Relaxed structures: R-3m RbTbSe2(0001) on P63/mmc WSe2(0001)

4 cells of RbTbSe2(0001) on 7 of WSe2(0001), with [11-20] along [5-4-10]; the film is strained by +3.5% and +3.5% in the plane and −2.5% along its normal. The learned potential PET-MAD placed the film on the substrate, for up to three pairs of terminations. DFT then relaxed up to 6 Å on each side of the interface, with the rest of the substrate held and the rest of the film rigid, and the same atoms of each slab alone.

The interface (12 Rb, 80 Se, 12 Tb and 28 W atoms), relaxed in r2SCAN+rVV10:
132
Lattice="-1.6497 8.5719 0 -6.5986 -5.7146 0 0 0 64" pbc="T T F"
Se -6.592 -1.912 7.706
Se -3.293 -1.912 7.706
Se -4.942 0.946 7.706
Se -1.643 0.946 7.706
Se -6.592 3.803 7.706
Se -3.293 3.803 7.706
Se -1.643 6.66 7.706
W -6.595 -3.817 9.37
W -4.945 -0.959 9.37
W -1.646 -0.959 9.37
W -6.595 1.898 9.37
W -3.296 1.898 9.37
W -4.945 4.755 9.37
W -1.646 4.755 9.37
Se -6.595 -1.912 11.03
Se -3.296 -1.912 11.03
Se -4.945 0.945 11.03
Se -1.646 0.945 11.03
Se -6.595 3.803 11.03
Se -3.296 3.803 11.03
Se -1.646 6.66 11.03
Se -6.599 -3.81 14.346
Se -4.949 -0.952 14.346
Se -1.65 -0.952 14.346
Se -6.599 1.905 14.346
Se -3.299 1.905 14.346
Se -4.949 4.762 14.346
Se -1.65 4.762 14.346
W -6.599 -1.905 16.012
W -3.299 -1.905 16.012
W -4.949 0.952 16.012
W -1.65 0.952 16.012
W -6.599 3.81 16.012
W -3.299 3.81 16.012
W -1.65 6.667 16.012
Se -6.599 -3.81 17.678
Se -4.949 -0.952 17.678
Se -1.65 -0.952 17.678
Se -6.599 1.905 17.678
Se -3.299 1.905 17.678
Se -4.949 4.762 17.678
Se -1.65 4.762 17.678
Se -6.599 -1.905 20.888
Se -3.299 -1.905 20.888
Se -4.949 0.952 20.888
Se -1.65 0.952 20.888
Se -6.599 3.81 20.888
Se -3.299 3.81 20.888
Se -1.65 6.667 20.888
W -6.599 -3.81 22.554
W -4.949 -0.952 22.554
W -1.65 -0.952 22.554
W -6.599 1.905 22.554
W -3.299 1.905 22.554
W -4.949 4.762 22.554
W -1.65 4.762 22.554
Se -6.599 -1.905 24.22
Se -3.299 -1.905 24.22
Se -4.949 0.952 24.22
Se -1.65 0.952 24.22
Se -6.599 3.81 24.22
Se -3.299 3.81 24.22
Se -1.65 6.667 24.22
Se -6.611 -3.794 27.455
Se -4.954 -0.935 27.454
Se -1.658 -0.937 27.45
Se -6.609 1.922 27.459
Se -3.311 1.921 27.452
Se -4.957 4.775 27.455
Se -1.665 4.781 27.453
W -6.612 -1.883 29.115
W -3.3 -1.893 29.121
W -4.953 0.97 29.123
W -1.669 0.962 29.121
W -6.607 3.828 29.123
W -3.309 3.819 29.126
W -1.666 6.683 29.124
Se -6.622 -3.785 30.771
Se -4.949 -0.943 30.774
Se -1.66 -0.935 30.797
Se -6.61 1.921 30.787
Se -3.309 1.919 30.798
Se -4.954 4.779 30.791
Se -1.662 4.779 30.789
Rb -5.327 -4.5 33.904
Rb -6.268 -0.176 33.91
Se -4.563 -2.09 35.949
Se -1.244 0.762 35.963
Se -5.38 2.183 35.974
Se -2.094 5.051 35.983
Tb -3.7 0.288 37.42
Tb -4.535 4.577 37.432
Tb -7.061 -2.578 37.457
Tb -7.887 1.709 37.468
Se -5.378 -4.474 38.955
Se -2.102 -1.624 38.961
Se -6.197 -0.194 38.951
Se -2.924 2.66 38.957
Rb -4.564 -2.097 41.293
Rb -1.265 0.76 41.293
Rb -5.389 2.188 41.293
Rb -2.09 5.046 41.293
Se -7.04 -2.574 43.637
Se -3.74 0.283 43.637
Se -7.864 1.712 43.637
Se -4.565 4.569 43.637
Tb -5.388 -4.478 45.143
Tb -2.088 -1.621 45.143
Tb -6.213 -0.192 45.143
Tb -2.913 2.665 45.143
Se -4.563 -2.099 46.648
Se -1.263 0.758 46.648
Se -5.388 2.187 46.648
Se -2.088 5.044 46.648
Rb -7.039 -2.574 48.992
Rb -3.739 0.284 48.992
Rb -7.864 1.712 48.992
Rb -4.564 4.57 48.992
Se -5.39 -4.479 51.337
Se -2.091 -1.622 51.337
Se -6.215 -0.193 51.337
Se -2.915 2.664 51.337
Tb -4.535 -2.094 52.821
Tb -5.36 2.191 52.821
Tb -1.294 0.751 52.859
Tb -2.119 5.037 52.859
Se -7.034 -2.576 54.335
Se -3.737 0.281 54.32
Se -7.859 1.71 54.335
Se -4.561 4.567 54.32
Rb -5.371 -4.48 56.385
Rb -6.196 -0.194 56.385

The strained slab of R-3m RbTbSe2(0001) alone (12 Rb, 24 Se and 12 Tb atoms), relaxed in r2SCAN+rVV10:
48
Lattice="-1.6497 8.5719 0 -6.5986 -5.7146 0 0 0 35.84" pbc="T T F"
Rb -5.426 -4.478 6.723
Rb -6.25 -0.193 6.723
Se -4.579 -2.092 8.709
Se -1.277 0.767 8.736
Se -5.404 2.194 8.709
Se -2.102 5.053 8.736
Tb -7.081 -2.574 10.245
Tb -3.72 0.295 10.202
Tb -7.906 1.712 10.245
Tb -4.545 4.581 10.202
Se -5.385 -4.471 11.722
Se -2.121 -1.621 11.724
Se -6.21 -0.184 11.722
Se -2.945 2.665 11.724
Rb -4.574 -2.091 14.069
Rb -1.275 0.766 14.069
Rb -5.399 2.194 14.069
Rb -2.1 5.052 14.069
Se -7.05 -2.568 16.414
Se -3.75 0.289 16.414
Se -7.874 1.718 16.414
Se -4.575 4.575 16.414
Tb -5.398 -4.472 17.919
Tb -2.098 -1.615 17.919
Tb -6.222 -0.186 17.919
Tb -2.923 2.671 17.919
Se -4.573 -2.093 19.424
Se -1.273 0.764 19.424
Se -5.397 2.193 19.424
Se -2.098 5.05 19.424
Rb -7.049 -2.568 21.768
Rb -3.749 0.29 21.768
Rb -7.873 1.718 21.768
Rb -4.574 4.576 21.768
Se -5.4 -4.473 24.113
Se -2.1 -1.616 24.113
Se -6.225 -0.187 24.113
Se -2.925 2.67 24.113
Tb -4.545 -2.088 25.597
Tb -1.304 0.757 25.636
Tb -5.37 2.198 25.597
Tb -2.129 5.043 25.636
Se -7.044 -2.57 27.112
Se -3.747 0.287 27.096
Se -7.869 1.716 27.112
Se -4.571 4.573 27.096
Rb -5.381 -4.474 29.162
Rb -6.206 -0.188 29.162
